Relaxed structures: P63mc InN(10-10) on Pnnm InS(101)

3 cells of InN(10-10) on 1 of InS(101), with [0001] along [10-1]; the film is strained by +4.5% and +0.7% in the plane and −1.9% along its normal. The learned potential PET-MAD placed the film on the substrate, for up to three pairs of terminations. DFT then relaxed up to 6 Å on each side of the interface, with the rest of the substrate held and the rest of the film rigid, and the same atoms of each slab alone.

The interface (80 In, 48 N and 32 S atoms), relaxed in r2SCAN+rVV10:
160
Lattice="5.9813 0 0 0 10.6999 0 0 0 60.48" pbc="T T F"
S 0.596 3.794 7.622
S 3.587 1.556 7.664
S 0.738 7.026 7.733
S 3.728 9.033 7.736
In 3.274 6.56 7.871
In 0.283 9.495 7.865
In 1.133 1.46 8.034
In 4.133 3.897 8.03
In 0.435 6.563 10.262
In 3.429 9.486 10.27
S 0.762 1.569 10.63
S 3.756 3.79 10.63
S 3.869 7.008 10.638
S 0.878 9.044 10.635
In 4.206 1.359 10.921
In 1.222 3.999 10.932
In 3.679 6.625 13.195
In 0.689 9.425 13.195
S 4.036 1.636 13.51
S 1.046 3.714 13.51
S 1.173 6.986 13.621
S 4.163 9.064 13.621
In 1.529 1.275 13.936
In 4.52 4.075 13.936
In 1.065 6.625 16.162
In 4.056 9.425 16.162
S 1.422 1.636 16.477
S 4.413 3.714 16.477
S 4.54 6.986 16.588
S 1.549 9.064 16.588
In 4.896 1.275 16.903
In 1.906 4.075 16.903
In 4.432 6.625 19.129
In 1.442 9.425 19.129
S 4.789 1.636 19.443
S 1.798 3.714 19.443
S 1.925 6.986 19.555
S 4.916 9.064 19.555
In 2.282 1.275 19.87
In 5.273 4.075 19.87
In 1.818 6.625 22.096
In 4.809 9.425 22.096
S 2.175 1.636 22.41
S 5.165 3.714 22.41
S 5.292 6.986 22.522
S 2.301 9.064 22.522
In 5.649 1.275 22.837
In 2.658 4.075 22.837
In 5.237 6.806 25.09
In 2.044 9.492 25.062
S 5.442 1.685 25.385
S 2.502 3.767 25.361
S 5.573 9.237 25.42
In 5.935 4.137 25.547
S 2.677 7.046 25.487
In 2.914 1.339 25.87
In 2.432 6.709 27.931
S 5.938 7.1 27.995
S 0.295 3.748 28.121
S 2.975 2.063 28.54
S 2.822 9.105 28.621
In 5.415 9.431 28.716
In 5.407 1.499 28.786
In 4.622 5.255 29.104
In 2.023 1.815 30.876
In 1.872 5.384 30.942
N 5.793 9 30.917
N 5.829 1.813 30.952
N 5.682 5.391 31.01
In 1.983 8.99 30.975
N 2.761 3.626 31.844
N 2.807 0.071 31.904
In 5.014 0.051 31.904
In 4.984 3.554 31.909
N 2.74 7.16 31.864
In 4.964 7.243 31.864
In 1.989 0.067 33.917
N 5.769 0.056 33.943
In 1.981 3.619 33.904
N 5.757 3.616 33.933
In 1.97 7.187 33.914
N 5.745 7.198 33.906
In 4.982 1.835 34.901
N 2.774 1.85 34.879
N 2.764 5.403 34.873
In 4.977 5.412 34.882
N 2.768 8.97 34.873
In 4.98 8.973 34.895
In 1.992 1.839 36.907
N 5.759 1.842 36.915
In 1.992 5.406 36.907
N 5.759 5.409 36.915
In 1.992 8.973 36.907
N 5.759 8.975 36.915
N 2.768 0.058 37.886
In 4.983 0.057 37.895
N 2.768 3.625 37.886
In 4.983 3.624 37.895
N 2.768 7.191 37.886
In 4.983 7.19 37.895
In 1.992 0.056 39.914
N 5.759 0.059 39.922
In 1.992 3.623 39.914
N 5.759 3.625 39.922
In 1.992 7.189 39.914
N 5.759 7.192 39.922
N 2.768 1.841 40.894
In 4.983 1.841 40.902
N 2.768 5.408 40.894
In 4.983 5.407 40.902
N 2.768 8.975 40.894
In 4.983 8.974 40.902
In 1.992 1.839 42.921
N 5.759 1.842 42.929
In 1.992 5.406 42.921
N 5.759 5.409 42.929
In 1.992 8.973 42.921
N 5.759 8.975 42.929
N 2.768 0.058 43.901
In 4.983 0.057 43.91
N 2.768 3.625 43.901
In 4.983 3.624 43.91
N 2.768 7.191 43.901
In 4.983 7.19 43.91
In 1.992 0.056 45.929
N 5.759 0.059 45.937
In 1.992 3.623 45.929
N 5.759 3.625 45.937
In 1.992 7.189 45.929
N 5.759 7.192 45.937
N 2.768 1.841 46.908
In 4.983 1.841 46.917
N 2.768 5.408 46.908
In 4.983 5.407 46.917
N 2.768 8.975 46.908
In 4.983 8.974 46.917
In 2.011 1.838 48.948
In 2.011 5.405 48.948
In 2.011 8.972 48.948
N 5.77 1.84 48.951
N 5.77 5.407 48.951
N 5.77 8.973 48.951
N 2.769 0.055 49.911
In 4.965 0.057 49.859
N 2.769 3.622 49.911
In 4.965 3.623 49.859
N 2.769 7.188 49.911
In 4.965 7.19 49.859
In 2.017 0.054 52.021
N 5.79 0.056 51.965
In 2.017 3.62 52.021
N 5.79 3.622 51.965
In 2.017 7.187 52.021
N 5.79 7.189 51.965
In 4.811 1.84 52.608
In 4.811 5.406 52.608
In 4.811 8.973 52.608
N 2.785 1.837 52.851
N 2.785 5.404 52.851
N 2.785 8.97 52.851

The strained slab of P63mc InN(10-10) alone (48 In and 48 N atoms), relaxed in r2SCAN+rVV10:
96
Lattice="5.9813 0 0 0 10.6999 0 0 0 35.84" pbc="T T F"
N 5.784 1.849 6.977
N 5.784 5.416 6.978
N 5.784 8.982 6.978
In 1.833 1.849 7.218
In 1.833 5.416 7.218
In 1.833 8.983 7.218
In 5.018 0.066 7.807
In 5.018 3.632 7.808
In 5.018 7.199 7.808
N 2.814 0.066 7.877
N 2.814 3.633 7.877
N 2.814 7.199 7.877
N 5.778 0.067 9.921
N 5.778 3.633 9.921
N 5.778 7.2 9.921
In 1.991 0.066 9.968
In 1.991 3.633 9.968
In 1.992 7.199 9.968
N 2.8 1.85 10.887
In 5.021 1.85 10.88
N 2.8 5.416 10.887
In 5.021 5.416 10.88
N 2.801 8.983 10.887
In 5.021 8.983 10.88
In 2.011 1.849 12.917
N 5.778 1.852 12.925
In 2.011 5.416 12.917
N 5.778 5.419 12.925
In 2.011 8.982 12.917
N 5.778 8.985 12.925
N 2.787 0.068 13.896
In 5.002 0.067 13.905
N 2.787 3.635 13.896
In 5.002 3.634 13.905
N 2.787 7.201 13.896
In 5.002 7.2 13.905
In 2.011 0.066 15.924
N 5.778 0.069 15.932
In 2.011 3.633 15.924
N 5.778 3.635 15.932
In 2.011 7.199 15.924
N 5.778 7.202 15.932
N 2.787 1.851 16.903
In 5.002 1.851 16.912
N 2.787 5.418 16.903
In 5.002 5.417 16.912
N 2.787 8.985 16.903
In 5.002 8.984 16.912
In 2.011 1.849 18.931
N 5.778 1.852 18.939
In 2.011 5.416 18.931
N 5.778 5.419 18.939
In 2.011 8.982 18.931
N 5.778 8.985 18.939
N 2.787 0.068 19.911
In 5.002 0.067 19.919
N 2.787 3.635 19.911
In 5.002 3.634 19.919
N 2.787 7.201 19.911
In 5.002 7.2 19.919
In 2.011 0.066 21.939
N 5.778 0.069 21.946
In 2.011 3.633 21.939
N 5.778 3.635 21.946
In 2.011 7.199 21.939
N 5.778 7.202 21.946
N 2.787 1.851 22.918
In 5.002 1.851 22.927
N 2.787 5.418 22.918
In 5.002 5.417 22.927
N 2.787 8.985 22.918
In 5.002 8.984 22.927
In 2.03 1.848 24.958
N 5.789 1.85 24.96
In 2.03 5.415 24.958
N 5.789 5.417 24.96
In 2.03 8.982 24.958
N 5.789 8.983 24.96
N 2.788 0.065 25.921
In 4.984 0.067 25.868
N 2.788 3.632 25.921
In 4.984 3.633 25.868
N 2.788 7.198 25.921
In 4.984 7.2 25.868
In 2.036 0.064 28.031
N 5.809 0.066 27.975
In 2.036 3.631 28.031
N 5.809 3.632 27.975
In 2.036 7.197 28.031
N 5.809 7.199 27.975
In 4.829 1.85 28.618
In 4.829 5.416 28.618
In 4.829 8.983 28.618
N 2.804 1.847 28.861
N 2.804 5.414 28.861
N 2.804 8.98 28.861
